Relaxed structures: Pnma AlO2H(100) on C2/m Ga2O3(100)

4 cells of AlO2H(100) on 3 of Ga2O3(100), with [010] along [001]; the film is strained by +4.6% and +2.5% in the plane and −1.5% along its normal. The learned potential PET-MAD placed the film on the substrate, for up to three pairs of terminations. DFT then relaxed up to 6 Å on each side of the interface, with the rest of the substrate held and the rest of the film rigid, and the same atoms of each slab alone.

The interface (32 Al, 48 Ga, 32 H and 136 O atoms), relaxed in r2SCAN+rVV10:
248
Lattice="0 5.807 0 -9.119 0 0 0 0 56" pbc="T T F"
O -7.601 1.219 7.196
O -4.562 1.219 7.196
O -1.522 1.219 7.196
O -7.599 4.522 7.214
O -4.56 4.522 7.214
O -1.52 4.522 7.214
Ga -6.081 5.777 7.473
Ga -3.042 5.777 7.473
Ga -0.002 5.777 7.473
Ga -7.6 2.866 8.073
Ga -4.56 2.866 8.073
Ga -1.52 2.866 8.073
O -6.08 2.854 9.135
O -3.04 2.854 9.135
O -0.001 2.854 9.135
O -6.079 5.8 9.363
O -3.04 5.8 9.363
O 0 5.8 9.363
Ga -7.599 5.769 10.378
Ga -4.559 5.769 10.378
Ga -1.52 5.769 10.378
Ga -6.081 2.958 11.084
Ga -3.042 2.958 11.084
Ga -0.002 2.958 11.084
O -7.601 4.153 11.219
O -4.561 4.153 11.219
O -1.522 4.153 11.219
O -7.6 1.573 11.288
O -4.561 1.573 11.288
O -1.521 1.573 11.288
O -6.079 2.749 13.107
O -3.04 2.749 13.107
O 0 2.749 13.107
O -6.079 0.141 13.195
O -3.04 0.141 13.195
O 0 0.141 13.195
Ga -7.599 1.353 13.275
Ga -4.559 1.353 13.275
Ga -1.52 1.353 13.275
Ga -6.079 4.341 14.083
Ga -3.04 4.341 14.083
Ga 0 4.341 14.083
O -7.599 4.299 15.122
O -4.559 4.299 15.122
O -1.52 4.299 15.122
O -7.599 1.485 15.206
O -4.559 1.485 15.206
O -1.52 1.485 15.206
Ga -6.079 1.442 16.244
Ga -3.04 1.442 16.244
Ga 0 1.442 16.244
Ga -7.599 4.431 17.052
Ga -4.559 4.431 17.052
Ga -1.52 4.431 17.052
O -6.079 5.643 17.132
O -3.04 5.643 17.132
O 0 5.643 17.132
O -6.079 3.035 17.22
O -3.04 3.035 17.22
O 0 3.035 17.22
O -7.599 4.206 19.049
O -4.559 4.206 19.049
O -1.52 4.206 19.049
O -7.599 1.599 19.137
O -4.559 1.599 19.137
O -1.52 1.599 19.137
Ga -6.079 2.811 19.217
Ga -3.04 2.811 19.217
Ga 0 2.811 19.217
Ga -7.599 5.799 20.024
Ga -4.559 5.799 20.024
Ga -1.52 5.799 20.024
O -6.079 2.943 21.147
O -3.04 2.943 21.147
O 0 2.943 21.147
O -6.079 5.756 21.063
O -3.04 5.756 21.063
O 0 5.756 21.063
Ga -7.599 2.9 22.186
Ga -4.559 2.9 22.186
Ga -1.52 2.9 22.186
Ga -6.079 0.081 22.994
Ga -3.04 0.081 22.994
Ga 0 0.081 22.994
O -7.599 1.293 23.073
O -4.559 1.293 23.073
O -1.52 1.293 23.073
O -7.599 4.492 23.161
O -4.559 4.492 23.161
O -1.52 4.492 23.161
O -6.063 3.088 25.049
O -0.037 3.075 25.037
O -6.062 5.656 24.974
O -3.026 5.677 25
O -0.036 5.662 24.976
O -3.025 3.063 25.079
Ga -7.616 4.26 25.143
Ga -4.538 4.277 25.164
Ga -1.531 4.287 25.19
Ga -6.047 1.464 25.873
Ga -0.06 1.465 25.892
Ga -3.016 1.463 25.977
O -7.613 1.438 26.808
O -4.558 1.435 26.953
O -1.511 1.433 27.034
O -7.647 4.387 27.046
O -4.52 4.386 27.104
O -1.531 4.381 27.166
Ga -6.1 4.37 28.034
Ga -9.11 4.371 28.185
Ga -3.049 4.37 28.234
Ga -7.601 1.46 28.657
O -6.151 0.186 28.926
Ga -4.59 1.458 28.865
O -6.148 2.736 28.903
Ga -1.493 1.461 28.998
O -9.014 0.188 29.088
O -9.018 2.735 29.062
O -3.066 0.183 29.175
O -3.067 2.739 29.153
H -6.059 4.374 30.608
H -6.11 1.466 30.816
O -5.147 1.467 30.928
O -5.155 4.37 30.941
O -1.142 1.466 31.012
O -0.968 4.365 31.003
H -1.937 4.364 31.059
H -2.056 1.467 31.411
Al -0.071 2.935 31.828
Al -0.07 5.801 31.82
Al -4.474 2.946 31.943
Al -4.473 5.794 31.942
O -8.056 1.466 32.183
O -8.041 4.368 32.251
O -3.367 1.467 32.387
O -3.371 4.37 32.407
O -5.752 0.023 33.227
O -5.753 2.911 33.227
O -1.147 0.022 33.319
O -1.147 2.908 33.323
Al -6.848 1.467 33.677
Al -6.84 4.371 33.672
Al -2.212 1.465 33.813
Al -2.196 4.37 33.788
H -8.841 0.024 34.303
H -8.841 2.92 34.307
H -4.277 0.026 34.413
H -4.276 2.915 34.414
O -7.888 0.029 34.575
O -3.325 0.021 34.649
O -7.888 2.911 34.576
O -3.324 2.916 34.649
O -6.154 1.461 35.611
O -1.595 1.461 35.611
O -6.154 4.364 35.611
O -1.595 4.364 35.611
H -5.208 1.491 35.892
H -0.649 1.491 35.892
H -5.208 4.394 35.892
H -0.649 4.394 35.892
Al -7.245 0.02 36.47
Al -2.686 0.02 36.47
Al -7.245 2.924 36.47
Al -2.686 2.924 36.47
O -8.329 1.472 36.965
O -3.769 1.472 36.965
O -8.329 4.375 36.965
O -3.769 4.375 36.965
O -6.042 0.024 37.9
O -1.483 0.024 37.9
O -6.042 2.928 37.9
O -1.483 2.928 37.9
Al -4.969 1.474 38.391
Al -0.41 1.474 38.391
Al -4.969 4.377 38.391
Al -0.41 4.377 38.391
H -7.492 0.04 38.95
H -2.933 0.04 38.95
H -7.492 2.944 38.95
H -2.933 2.944 38.95
O -8.436 0.008 39.242
O -3.876 0.008 39.242
O -8.436 2.911 39.242
O -3.876 2.911 39.242
O -5.606 1.469 40.236
O -1.046 1.469 40.236
O -5.606 4.372 40.236
O -1.046 4.372 40.236
H -6.549 1.435 40.527
H -1.99 1.435 40.527
H -6.549 4.339 40.527
H -1.99 4.339 40.527
Al -9.072 0.006 41.087
Al -4.512 0.006 41.087
Al -9.072 2.909 41.087
Al -4.512 2.909 41.087
O -7.997 1.456 41.575
O -3.437 1.456 41.575
O -7.997 4.36 41.575
O -3.437 4.36 41.575
O -5.715 0.009 42.512
O -1.156 0.009 42.512
O -5.715 2.913 42.512
O -1.156 2.913 42.512
Al -6.797 1.461 43.007
Al -2.237 1.461 43.007
Al -6.797 4.364 43.007
Al -2.237 4.364 43.007
H -8.83 2.896 43.584
H -4.271 2.896 43.584
H -8.83 5.799 43.584
H -4.271 5.799 43.584
O -7.887 0.025 43.868
O -3.328 0.025 43.868
O -7.887 2.929 43.868
O -3.328 2.929 43.868
O -6.159 1.464 44.856
O -1.599 1.464 44.856
O -6.159 4.368 44.856
O -1.599 4.368 44.856
H -5.21 1.467 45.109
H -0.65 1.467 45.109
H -5.21 4.37 45.109
H -0.65 4.37 45.109
Al -7.239 0.016 45.737
Al -2.68 0.016 45.737
Al -7.239 2.919 45.737
Al -2.68 2.919 45.737
O -8.314 1.468 46.197
O -3.755 1.468 46.197
O -8.314 4.372 46.197
O -3.755 4.372 46.197
O -6.067 0.016 47.151
O -1.507 0.016 47.151
O -6.067 2.919 47.151
O -1.507 2.919 47.151
Al -4.94 1.468 47.56
Al -0.381 1.468 47.56
Al -4.94 4.372 47.56
Al -0.381 4.372 47.56
O -8.788 0.016 48.591
O -4.229 0.016 48.591
O -8.788 2.92 48.591
O -4.229 2.92 48.591
H -7.848 0.014 48.801
H -3.289 0.014 48.801
H -7.848 2.917 48.801
H -3.289 2.917 48.801

The strained slab of Pnma AlO2H(100) alone (32 Al, 32 H and 64 O atoms), relaxed in r2SCAN+rVV10:
128
Lattice="0 5.807 0 -9.119 0 0 0 0 32" pbc="T T F"
H -6.145 4.371 6.878
H -1.601 4.37 6.906
H -6.252 1.468 7.104
H -1.685 1.468 7.088
O -5.295 1.468 7.221
O -0.73 1.468 7.219
O -5.233 4.372 7.185
O -0.682 4.371 7.19
Al -9.114 0.016 8.231
Al -4.555 0.017 8.229
Al -9.114 2.92 8.231
Al -4.555 2.92 8.23
O -7.984 1.468 8.638
O -3.425 1.469 8.636
O -7.999 4.372 8.662
O -3.44 4.372 8.662
O -5.742 0.016 9.594
O -1.183 0.017 9.595
O -5.742 2.92 9.594
O -1.183 2.921 9.596
Al -6.813 1.468 10.057
Al -2.254 1.469 10.056
Al -6.813 4.372 10.056
Al -2.254 4.372 10.057
H -8.845 0.019 10.69
H -4.286 0.021 10.69
H -8.845 2.924 10.69
H -4.286 2.926 10.69
O -7.894 0.021 10.939
O -3.335 0.023 10.939
O -7.894 2.919 10.939
O -3.335 2.92 10.939
O -6.166 1.463 11.924
O -1.607 1.463 11.924
O -6.166 4.366 11.924
O -1.607 4.366 11.924
H -5.22 1.493 12.205
H -0.661 1.493 12.205
H -5.22 4.396 12.205
H -0.661 4.396 12.205
Al -7.257 0.022 12.783
Al -2.698 0.022 12.783
Al -7.257 2.925 12.783
Al -2.698 2.925 12.783
O -8.341 1.474 13.278
O -3.781 1.474 13.278
O -8.341 4.377 13.278
O -3.781 4.377 13.278
O -6.054 0.026 14.214
O -1.495 0.026 14.214
O -6.054 2.929 14.214
O -1.495 2.929 14.214
Al -4.981 1.476 14.704
Al -0.422 1.476 14.704
Al -4.981 4.379 14.704
Al -0.422 4.379 14.704
H -7.504 0.042 15.264
H -2.945 0.042 15.264
H -7.504 2.945 15.264
H -2.945 2.945 15.264
O -8.448 0.009 15.555
O -3.888 0.009 15.555
O -8.448 2.913 15.555
O -3.888 2.913 15.555
O -5.618 1.471 16.549
O -1.058 1.471 16.549
O -5.618 4.374 16.549
O -1.058 4.374 16.549
H -6.561 1.437 16.841
H -2.002 1.437 16.841
H -6.561 4.341 16.841
H -2.002 4.341 16.841
Al -9.084 0.007 17.401
Al -4.524 0.007 17.401
Al -9.084 2.911 17.401
Al -4.524 2.911 17.401
O -8.009 1.458 17.888
O -3.449 1.458 17.888
O -8.009 4.362 17.888
O -3.449 4.362 17.888
O -5.727 0.011 18.826
O -1.168 0.011 18.826
O -5.727 2.914 18.826
O -1.168 2.914 18.826
Al -6.809 1.463 19.32
Al -2.249 1.463 19.32
Al -6.809 4.366 19.32
Al -2.249 4.366 19.32
H -8.842 2.897 19.898
H -4.283 2.897 19.898
H -8.842 5.801 19.898
H -4.283 5.801 19.898
O -7.899 0.027 20.182
O -3.34 0.027 20.182
O -7.899 2.93 20.182
O -3.34 2.93 20.182
O -6.171 1.466 21.169
O -1.611 1.466 21.169
O -6.171 4.369 21.169
O -1.611 4.369 21.169
H -5.222 1.469 21.422
H -0.662 1.469 21.422
H -5.222 4.372 21.422
H -0.662 4.372 21.422
Al -7.251 0.018 22.05
Al -2.692 0.018 22.05
Al -7.251 2.921 22.05
Al -2.692 2.921 22.05
O -8.326 1.47 22.51
O -3.767 1.47 22.51
O -8.326 4.373 22.51
O -3.767 4.373 22.51
O -6.079 0.018 23.464
O -1.519 0.018 23.464
O -6.079 2.921 23.464
O -1.519 2.921 23.464
Al -4.952 1.47 23.874
Al -0.393 1.47 23.874
Al -4.952 4.373 23.874
Al -0.393 4.373 23.874
O -8.8 0.018 24.905
O -4.241 0.018 24.905
O -8.8 2.922 24.905
O -4.241 2.922 24.905
H -7.86 0.016 25.114
H -3.301 0.016 25.114
H -7.86 2.919 25.114
H -3.301 2.919 25.114
